Relaxed structures from a DFT study of Mo(PF2)2(PF3)2 adsorbed on Mo(110)

They can include metastable forms and reference structures, such as a clean host or a free molecule. Learned potentials proposed many of the starting structures, and made any amorphous part.

A slab (F10Mo101P4), relaxed in rev-vdW-DF2 with the first 50 atoms held:
115
Lattice="13.6343 0 0 -4.5448 12.8545 0 0 0 25" pbc="T T F"
Mo 0 0 6
Mo 2.727 0 6
Mo 5.454 0 6
Mo 8.181 0 6
Mo 10.907 0 6
Mo -0.909 2.571 6
Mo 1.818 2.571 6
Mo 4.545 2.571 6
Mo 7.272 2.571 6
Mo 9.998 2.571 6
Mo -1.818 5.142 6
Mo 0.909 5.142 6
Mo 3.636 5.142 6
Mo 6.363 5.142 6
Mo 9.089 5.142 6
Mo -2.727 7.713 6
Mo 0 7.713 6
Mo 2.727 7.713 6
Mo 5.454 7.713 6
Mo 8.181 7.713 6
Mo -3.636 10.284 6
Mo -0.909 10.284 6
Mo 1.818 10.284 6
Mo 4.545 10.284 6
Mo 7.272 10.284 6
Mo 0.909 1.286 8.226
Mo 3.636 1.286 8.226
Mo 6.363 1.286 8.226
Mo 9.089 1.286 8.226
Mo 11.816 1.286 8.226
Mo 0 3.856 8.226
Mo 2.727 3.856 8.226
Mo 5.454 3.856 8.226
Mo 8.181 3.856 8.226
Mo 10.907 3.856 8.226
Mo -0.909 6.427 8.226
Mo 1.818 6.427 8.226
Mo 4.545 6.427 8.226
Mo 7.272 6.427 8.226
Mo 9.999 6.427 8.226
Mo -1.818 8.998 8.226
Mo 0.909 8.998 8.226
Mo 3.636 8.998 8.226
Mo 6.363 8.998 8.226
Mo 9.089 8.998 8.226
Mo -2.727 11.569 8.226
Mo 0 11.569 8.226
Mo 2.727 11.569 8.226
Mo 5.454 11.569 8.226
Mo 8.181 11.569 8.226
Mo 1.813 2.545 10.436
Mo 7.277 2.597 10.436
Mo 6.364 5.157 10.442
Mo -1.82 12.84 10.442
Mo 8.175 0.004 10.466
Mo 10.907 -0.001 10.457
Mo 13.629 0.002 10.46
Mo -0.91 2.575 10.454
Mo 4.545 2.571 10.472
Mo 9.999 2.566 10.454
Mo -1.817 5.142 10.457
Mo 0.914 5.138 10.466
Mo 3.643 5.143 10.464
Mo 9.095 5.14 10.46
Mo -2.722 7.713 10.462
Mo 0.008 7.714 10.46
Mo 2.733 7.707 10.467
Mo 5.453 7.717 10.454
Mo 8.185 7.717 10.461
Mo -0.908 10.28 10.454
Mo 1.812 10.289 10.467
Mo 4.537 10.283 10.46
Mo 7.267 10.283 10.462
Mo 9.994 10.28 10.461
Mo 0.901 12.853 10.464
Mo 3.575 1.246 12.614
Mo 0.894 1.29 12.589
Mo 9.105 1.282 12.596
Mo 11.805 1.281 12.594
Mo -0.016 3.86 12.596
Mo 5.514 3.896 12.615
Mo 8.195 3.852 12.589
Mo 10.919 3.861 12.595
Mo -0.92 6.424 12.595
Mo 1.786 6.416 12.611
Mo 4.559 6.443 12.643
Mo 7.289 6.434 12.565
Mo 10.007 6.428 12.607
Mo -1.828 8.979 12.591
Mo 0.917 8.976 12.588
Mo 3.628 9.02 12.588
Mo 6.373 9.018 12.591
Mo 9.089 8.998 12.597
Mo -2.744 11.562 12.565
Mo -0.015 11.553 12.643
Mo 2.759 11.58 12.611
Mo 5.465 11.572 12.595
Mo 8.172 11.568 12.606
Mo 6.384 1.276 12.678
Mo 2.706 3.866 12.678
Mo 4.544 2.57 14.727
P 5.602 0.435 14.755
P 3.487 4.706 14.756
F 4.387 6.172 14.934
F 0.158 11.822 14.933
F 1.349 2.213 15.991
F 7.731 2.921 16.012
F 2.534 5.152 15.984
F 2.009 12.843 15.984
P 2.877 1.878 16.267
P 6.202 3.256 16.28
F 2.692 0.336 16.557
F 6.385 4.797 16.578
F 2.908 2.37 17.769
F 6.161 2.756 17.78

A slab (F10Mo101P4), relaxed in rev-vdW-DF2 with the first 50 atoms held:
115
Lattice="13.6343 0 0 -4.5448 12.8545 0 0 0 25" pbc="T T F"
Mo 0 0 6
Mo 2.727 0 6
Mo 5.454 0 6
Mo 8.181 0 6
Mo 10.907 0 6
Mo -0.909 2.571 6
Mo 1.818 2.571 6
Mo 4.545 2.571 6
Mo 7.272 2.571 6
Mo 9.998 2.571 6
Mo -1.818 5.142 6
Mo 0.909 5.142 6
Mo 3.636 5.142 6
Mo 6.363 5.142 6
Mo 9.089 5.142 6
Mo -2.727 7.713 6
Mo 0 7.713 6
Mo 2.727 7.713 6
Mo 5.454 7.713 6
Mo 8.181 7.713 6
Mo -3.636 10.284 6
Mo -0.909 10.284 6
Mo 1.818 10.284 6
Mo 4.545 10.284 6
Mo 7.272 10.284 6
Mo 0.909 1.286 8.226
Mo 3.636 1.286 8.226
Mo 6.363 1.286 8.226
Mo 9.089 1.286 8.226
Mo 11.816 1.286 8.226
Mo 0 3.856 8.226
Mo 2.727 3.856 8.226
Mo 5.454 3.856 8.226
Mo 8.181 3.856 8.226
Mo 10.907 3.856 8.226
Mo -0.909 6.427 8.226
Mo 1.818 6.427 8.226
Mo 4.545 6.427 8.226
Mo 7.272 6.427 8.226
Mo 9.999 6.427 8.226
Mo -1.818 8.998 8.226
Mo 0.909 8.998 8.226
Mo 3.636 8.998 8.226
Mo 6.363 8.998 8.226
Mo 9.089 8.998 8.226
Mo -2.727 11.569 8.226
Mo 0 11.569 8.226
Mo 2.727 11.569 8.226
Mo 5.454 11.569 8.226
Mo 8.181 11.569 8.226
Mo 2.729 0.015 10.442
Mo 8.179 7.698 10.442
Mo -0.904 10.309 10.436
Mo 7.266 10.258 10.436
Mo 0.008 0.002 10.464
Mo 8.181 0.001 10.457
Mo -0.903 2.565 10.467
Mo 1.817 2.575 10.454
Mo 4.549 2.575 10.461
Mo 7.276 2.572 10.462
Mo 10.006 2.572 10.46
Mo 0.901 5.141 10.46
Mo 3.631 5.141 10.462
Mo 6.358 5.138 10.461
Mo 9.091 5.138 10.454
Mo 11.811 5.147 10.467
Mo -0.006 7.716 10.466
Mo 2.726 7.712 10.457
Mo 5.448 7.715 10.46
Mo 10.9 7.711 10.464
Mo -3.636 10.284 10.472
Mo 1.819 10.279 10.454
Mo 4.544 10.288 10.454
Mo 0.914 12.853 10.46
Mo 6.368 12.851 10.466
Mo 0.923 1.302 12.643
Mo 3.653 1.292 12.565
Mo 6.371 1.286 12.607
Mo 9.078 1.282 12.595
Mo 11.784 1.274 12.611
Mo 8.171 3.837 12.591
Mo 10.915 3.835 12.588
Mo -0.008 3.878 12.588
Mo 2.737 3.876 12.591
Mo 5.454 3.856 12.597
Mo -0.877 6.438 12.611
Mo 1.829 6.431 12.595
Mo 4.536 6.427 12.607
Mo 7.254 6.421 12.565
Mo 9.984 6.411 12.643
Mo 0.925 8.995 12.596
Mo 3.624 8.994 12.595
Mo 6.348 9.003 12.589
Mo 9.029 8.959 12.615
Mo -2.667 11.609 12.615
Mo 0.014 11.565 12.589
Mo 2.738 11.573 12.595
Mo 5.438 11.573 12.596
Mo -1.797 8.989 12.678
Mo 8.16 11.579 12.678
Mo -3.636 10.284 14.727
P -2.578 8.148 14.755
P 8.941 12.42 14.755
F 0.751 1.032 14.934
F 10.156 6.682 14.934
F 12.533 0.011 15.984
F -1.626 7.702 15.984
F 6.808 9.926 16.002
F -0.444 10.642 15.998
P 8.338 9.598 16.277
P -1.973 10.974 16.272
F 8.159 8.058 16.58
F -1.791 12.515 16.568
F 8.37 10.103 17.774
F -2.005 10.476 17.773

A slab (F10Mo101P4), relaxed in rev-vdW-DF2 with the first 50 atoms held:
115
Lattice="13.6343 0 0 -4.5448 12.8545 0 0 0 25" pbc="T T F"
Mo 0 0 6
Mo 2.727 0 6
Mo 5.454 0 6
Mo 8.181 0 6
Mo 10.907 0 6
Mo -0.909 2.571 6
Mo 1.818 2.571 6
Mo 4.545 2.571 6
Mo 7.272 2.571 6
Mo 9.998 2.571 6
Mo -1.818 5.142 6
Mo 0.909 5.142 6
Mo 3.636 5.142 6
Mo 6.363 5.142 6
Mo 9.089 5.142 6
Mo -2.727 7.713 6
Mo 0 7.713 6
Mo 2.727 7.713 6
Mo 5.454 7.713 6
Mo 8.181 7.713 6
Mo -3.636 10.284 6
Mo -0.909 10.284 6
Mo 1.818 10.284 6
Mo 4.545 10.284 6
Mo 7.272 10.284 6
Mo 0.909 1.286 8.226
Mo 3.636 1.286 8.226
Mo 6.363 1.286 8.226
Mo 9.089 1.286 8.226
Mo 11.816 1.286 8.226
Mo 0 3.856 8.226
Mo 2.727 3.856 8.226
Mo 5.454 3.856 8.226
Mo 8.181 3.856 8.226
Mo 10.907 3.856 8.226
Mo -0.909 6.427 8.226
Mo 1.818 6.427 8.226
Mo 4.545 6.427 8.226
Mo 7.272 6.427 8.226
Mo 9.999 6.427 8.226
Mo -1.818 8.998 8.226
Mo 0.909 8.998 8.226
Mo 3.636 8.998 8.226
Mo 6.363 8.998 8.226
Mo 9.089 8.998 8.226
Mo -2.727 11.569 8.226
Mo 0 11.569 8.226
Mo 2.727 11.569 8.226
Mo 5.454 11.569 8.226
Mo 8.181 11.569 8.226
Mo 6.354 5.126 10.444
Mo -3.612 10.295 10.442
Mo -0.885 10.301 10.418
Mo 7.298 10.3 10.437
Mo -0.003 0.009 10.457
Mo 2.723 0.007 10.464
Mo 5.461 0.004 10.459
Mo 1.813 2.577 10.465
Mo 4.537 2.564 10.463
Mo 7.274 2.567 10.457
Mo 9.993 2.579 10.463
Mo 12.721 2.574 10.458
Mo -1.82 5.149 10.46
Mo 3.629 5.143 10.453
Mo 9.081 5.137 10.463
Mo 0.905 5.151 10.462
Mo -0.007 7.721 10.467
Mo 2.733 7.71 10.468
Mo 5.451 7.701 10.457
Mo 8.172 7.716 10.465
Mo 10.899 7.707 10.455
Mo 1.822 10.274 10.46
Mo 4.555 10.274 10.472
Mo 3.638 12.85 10.457
Mo 6.361 12.853 10.455
Mo 5.431 3.827 12.548
Mo 0.903 1.301 12.602
Mo 3.626 1.277 12.592
Mo 6.355 1.265 12.595
Mo 9.089 1.274 12.587
Mo 11.814 1.295 12.592
Mo 2.707 3.844 12.592
Mo 8.184 3.842 12.639
Mo -0.008 3.859 12.597
Mo 10.917 3.852 12.591
Mo -0.921 6.423 12.618
Mo 1.804 6.429 12.583
Mo 4.543 6.414 12.643
Mo 7.255 6.374 12.59
Mo 9.99 6.42 12.634
Mo 0.904 8.995 12.603
Mo 3.634 9.028 12.609
Mo 9.107 9.059 12.62
Mo -2.737 11.576 12.572
Mo -0.006 11.552 12.579
Mo 2.724 11.574 12.59
Mo 5.447 11.578 12.599
Mo 8.165 11.588 12.594
Mo -1.826 8.977 12.652
Mo 6.356 9.014 12.7
Mo 8.254 7.729 14.739
P 5.891 7.963 14.77
P 10.643 8.447 14.76
F 4.801 6.61 14.929
F 8.018 4.207 14.974
P 8.633 5.626 15.625
F -2.054 7.434 15.639
F -2.783 9.691 15.802
F 10.071 4.996 15.866
F 5.119 8.702 15.982
P 8.22 8.535 16.989
F 8.04 5.262 17.055
F 8.059 10.087 17.209
F 9.455 8.292 17.934
F 7.1 8.042 17.977

A slab (F10Mo101P4), relaxed in rev-vdW-DF2 with the first 50 atoms held:
115
Lattice="13.6343 0 0 -4.5448 12.8545 0 0 0 25" pbc="T T F"
Mo 0 0 6
Mo 2.727 0 6
Mo 5.454 0 6
Mo 8.181 0 6
Mo 10.907 0 6
Mo -0.909 2.571 6
Mo 1.818 2.571 6
Mo 4.545 2.571 6
Mo 7.272 2.571 6
Mo 9.998 2.571 6
Mo -1.818 5.142 6
Mo 0.909 5.142 6
Mo 3.636 5.142 6
Mo 6.363 5.142 6
Mo 9.089 5.142 6
Mo -2.727 7.713 6
Mo 0 7.713 6
Mo 2.727 7.713 6
Mo 5.454 7.713 6
Mo 8.181 7.713 6
Mo -3.636 10.284 6
Mo -0.909 10.284 6
Mo 1.818 10.284 6
Mo 4.545 10.284 6
Mo 7.272 10.284 6
Mo 0.909 1.286 8.226
Mo 3.636 1.286 8.226
Mo 6.363 1.286 8.226
Mo 9.089 1.286 8.226
Mo 11.816 1.286 8.226
Mo 0 3.856 8.226
Mo 2.727 3.856 8.226
Mo 5.454 3.856 8.226
Mo 8.181 3.856 8.226
Mo 10.907 3.856 8.226
Mo -0.909 6.427 8.226
Mo 1.818 6.427 8.226
Mo 4.545 6.427 8.226
Mo 7.272 6.427 8.226
Mo 9.999 6.427 8.226
Mo -1.818 8.998 8.226
Mo 0.909 8.998 8.226
Mo 3.636 8.998 8.226
Mo 6.363 8.998 8.226
Mo 9.089 8.998 8.226
Mo -2.727 11.569 8.226
Mo 0 11.569 8.226
Mo 2.727 11.569 8.226
Mo 5.454 11.569 8.226
Mo 8.181 11.569 8.226
Mo 9.087 5.129 10.443
Mo 0.007 7.739 10.438
Mo 8.173 7.685 10.438
Mo -0.899 10.297 10.441
Mo 2.725 0.005 10.452
Mo 5.458 0.006 10.46
Mo 10.915 0 10.46
Mo 1.809 2.57 10.46
Mo 4.538 2.571 10.461
Mo 7.267 2.567 10.46
Mo 9.998 2.566 10.454
Mo 12.719 2.575 10.468
Mo 0.903 5.144 10.466
Mo 3.636 5.141 10.454
Mo 6.357 5.143 10.459
Mo 11.809 5.14 10.463
Mo -2.726 7.715 10.468
Mo 2.721 7.714 10.46
Mo 5.453 7.715 10.455
Mo -3.628 10.287 10.458
Mo 1.824 10.283 10.461
Mo 4.547 10.283 10.458
Mo 7.28 10.277 10.467
Mo -4.54 12.848 10.466
Mo 3.639 12.852 10.463
Mo 0.899 1.306 12.589
Mo 3.644 1.306 12.592
Mo 6.365 1.29 12.594
Mo 9.079 1.266 12.593
Mo 11.823 1.264 12.588
Mo 10.886 3.837 12.642
Mo 0.03 3.861 12.614
Mo 2.736 3.858 12.597
Mo 5.443 3.857 12.607
Mo 8.162 3.855 12.563
Mo 1.833 6.41 12.583
Mo 4.537 6.423 12.593
Mo 7.261 6.431 12.597
Mo 9.944 6.397 12.616
Mo -1.764 9.047 12.583
Mo 0.908 8.984 12.638
Mo 3.649 9 12.587
Mo 6.349 8.998 12.6
Mo -2.717 11.587 12.64
Mo 0.017 11.588 12.554
Mo 2.736 11.572 12.604
Mo 5.444 11.566 12.593
Mo 8.148 11.554 12.608
Mo -0.904 6.399 12.664
Mo 9.071 8.992 12.693
P -1.692 5.564 14.748
Mo -2.673 7.742 14.748
P 9.825 9.837 14.768
F 11.001 4.126 14.941
F -2.927 11.317 14.931
F 0.653 8.787 15.109
P -0.805 8.561 15.861
F -0.742 5.087 15.964
F 8.874 10.273 15.999
F -0.832 10.011 16.488
F 8.206 7.185 16.719
P 9.787 7.253 16.753
F -0.149 7.811 17.09
F 10.042 5.874 17.477
F 9.926 8.19 18.015

A slab (F10Mo101P4), relaxed in rev-vdW-DF2 with the first 50 atoms held:
115
Lattice="13.6343 0 0 -4.5448 12.8545 0 0 0 25" pbc="T T F"
Mo 0 0 6
Mo 2.727 0 6
Mo 5.454 0 6
Mo 8.181 0 6
Mo 10.907 0 6
Mo -0.909 2.571 6
Mo 1.818 2.571 6
Mo 4.545 2.571 6
Mo 7.272 2.571 6
Mo 9.998 2.571 6
Mo -1.818 5.142 6
Mo 0.909 5.142 6
Mo 3.636 5.142 6
Mo 6.363 5.142 6
Mo 9.089 5.142 6
Mo -2.727 7.713 6
Mo 0 7.713 6
Mo 2.727 7.713 6
Mo 5.454 7.713 6
Mo 8.181 7.713 6
Mo -3.636 10.284 6
Mo -0.909 10.284 6
Mo 1.818 10.284 6
Mo 4.545 10.284 6
Mo 7.272 10.284 6
Mo 0.909 1.286 8.226
Mo 3.636 1.286 8.226
Mo 6.363 1.286 8.226
Mo 9.089 1.286 8.226
Mo 11.816 1.286 8.226
Mo 0 3.856 8.226
Mo 2.727 3.856 8.226
Mo 5.454 3.856 8.226
Mo 8.181 3.856 8.226
Mo 10.907 3.856 8.226
Mo -0.909 6.427 8.226
Mo 1.818 6.427 8.226
Mo 4.545 6.427 8.226
Mo 7.272 6.427 8.226
Mo 9.999 6.427 8.226
Mo -1.818 8.998 8.226
Mo 0.909 8.998 8.226
Mo 3.636 8.998 8.226
Mo 6.363 8.998 8.226
Mo 9.089 8.998 8.226
Mo -2.727 11.569 8.226
Mo 0 11.569 8.226
Mo 2.727 11.569 8.226
Mo 5.454 11.569 8.226
Mo 8.181 11.569 8.226
Mo 1.82 2.568 10.408
Mo 7.275 2.601 10.435
Mo 6.367 5.164 10.439
Mo -1.833 12.845 10.45
Mo 9.075 12.841 10.439
Mo 5.449 0 10.462
Mo 8.175 0.003 10.467
Mo 10.906 0.001 10.456
Mo -0.903 2.57 10.464
Mo 4.546 2.572 10.466
Mo 10.001 2.566 10.453
Mo -1.817 5.141 10.456
Mo 0.909 5.14 10.465
Mo 3.655 5.146 10.465
Mo 9.097 5.138 10.461
Mo -2.722 7.713 10.462
Mo 0.007 7.716 10.457
Mo 2.732 7.706 10.469
Mo 5.454 7.719 10.454
Mo 8.187 7.719 10.466
Mo -0.907 10.284 10.457
Mo 1.812 10.287 10.468
Mo 4.538 10.283 10.461
Mo 7.268 10.284 10.464
Mo 9.999 10.277 10.467
Mo 3.592 1.264 12.592
Mo 9.103 1.275 12.597
Mo 11.791 1.285 12.607
Mo 8.201 3.845 12.588
Mo -0.037 3.866 12.613
Mo 10.921 3.859 12.596
Mo -0.92 6.422 12.598
Mo 1.775 6.414 12.608
Mo 4.568 6.44 12.645
Mo 7.274 6.423 12.567
Mo 10.003 6.428 12.607
Mo -1.823 8.977 12.594
Mo 0.917 8.973 12.594
Mo 3.628 9.02 12.589
Mo 6.368 9.014 12.593
Mo 9.092 8.986 12.596
Mo -2.732 11.548 12.577
Mo -0.005 11.562 12.644
Mo 2.762 11.564 12.613
Mo 5.458 11.568 12.596
Mo 8.167 11.57 12.589
Mo 0.888 1.297 12.657
Mo 6.395 1.267 12.679
Mo 2.683 3.872 12.662
Mo 5.493 3.855 12.669
P 5.527 0.475 14.739
Mo 4.544 2.66 14.655
P 3.39 4.765 14.736
F 4.267 6.239 14.938
F 0.095 11.845 14.934
P 1.158 0.958 14.977
F -2.836 12.405 15.513
F 7.81 3.007 15.789
F -0.102 1.019 15.946
F 2.112 1.853 15.924
F 6.472 0.047 15.984
P 6.307 3.462 16.042
F 2.459 5.13 16.006
F 6.594 5.014 16.148
F 6.277 3.156 17.597
